Relaxed structures: In0.1875Al0.125Ga0.6875As/Al0.25Ga0.75As0.625Sb0.375 on GaAs(001)

Each layer is strained to the substrate's lattice, and an alloy is one quasirandom cell.

A superlattice of the two layers (Al9As39Ga34In5Sb9), relaxed in r2SCAN:
96
Lattice="7.9917 0 0 0 7.9917 0 0 0 35.4101" pbc="T T T"
Ga 0.028 4.009 0.699
Ga 3.969 4.008 0.736
In 0.007 7.977 0.76
In 3.991 7.977 0.766
As 6.016 4.007 2.132
As 1.976 4.006 2.177
As 1.997 7.985 2.39
As 5.997 7.986 2.377
Ga 1.978 2.054 3.674
Ga 6.016 2.062 3.656
Ga 1.977 5.94 3.689
Ga 6.014 5.933 3.67
As 4.001 2.107 5.031
As 4 5.887 5.041
As 7.988 2.011 5.123
As 7.986 5.98 5.132
In 3.998 0.003 6.548
Ga 0 3.995 6.543
Ga 3.997 3.996 6.542
Al 7.99 0 6.559
As 1.999 3.985 7.946
As 5.994 3.994 7.946
As 6.087 0.001 8.083
As 1.903 7.99 8.085
Al 1.983 2.043 9.426
Ga 6.008 2.05 9.424
Ga 1.984 5.934 9.419
Ga 6.008 5.941 9.419
As 0 2.115 10.844
As 3.996 2.096 10.809
As 3.999 5.901 10.809
As 7.989 5.881 10.842
In 0 0.002 12.335
In 3.997 0.003 12.331
Ga 4.006 3.997 12.339
Ga 7.979 3.998 12.378
As 2.005 3.995 13.774
As 5.984 3.997 13.819
As 1.999 0.003 13.95
As 5.993 7.991 13.953
Ga 1.999 2.044 15.264
Ga 5.991 2.016 15.294
Ga 1.999 5.951 15.257
Ga 5.991 5.975 15.296
As 0.016 2.005 16.695
As 3.978 2.007 16.698
As 0.018 5.986 16.687
As 3.976 5.989 16.69
Ga 0.002 4 18.086
Ga 3.995 4.002 18.091
Ga 0.076 7.986 18.128
Al 3.903 7.988 18.113
As 2.001 7.982 19.642
Sb 1.996 4.007 19.699
Sb 5.998 4.008 19.704
Sb 5.988 7.981 19.671
Ga 1.996 1.889 21.174
Ga 1.996 6.106 21.215
Al 5.995 1.987 21.313
Al 5.995 6.006 21.354
As 3.955 1.955 22.65
As 0.042 1.963 22.65
As 0.042 6.034 22.707
As 3.955 6.029 22.708
Ga 0.105 3.972 24.042
Ga 3.898 3.965 24.046
Ga 0.013 0.033 24.148
Al 3.982 0.026 24.143
As 5.991 0.063 25.547
As 1.999 0.04 25.56
As 1.998 3.947 25.558
Sb 6.001 3.966 25.576
Ga 1.996 5.991 26.877
Ga 5.995 6.128 26.988
Ga 1.993 1.984 27.059
Ga 6 1.892 27.165
As 3.959 1.931 28.537
Sb 0.039 6.034 28.544
Sb 3.955 6.045 28.538
As 0.037 1.923 28.554
Ga 4.002 3.893 29.949
Ga 7.987 3.886 29.96
Ga 0.118 0.074 30.165
Al 3.868 0.103 30.154
Sb 2.002 3.971 31.561
Sb 5.992 3.957 31.57
Sb 5.991 0.033 31.668
As 2.005 0.051 31.726
Ga 2.002 6.035 33.135
Ga 1.999 1.986 33.21
Al 5.992 5.953 33.23
Al 5.993 2.038 33.305
As 0.024 2.073 34.645
As 0.025 5.92 34.589
As 3.974 5.912 34.603
As 3.972 2.079 34.657
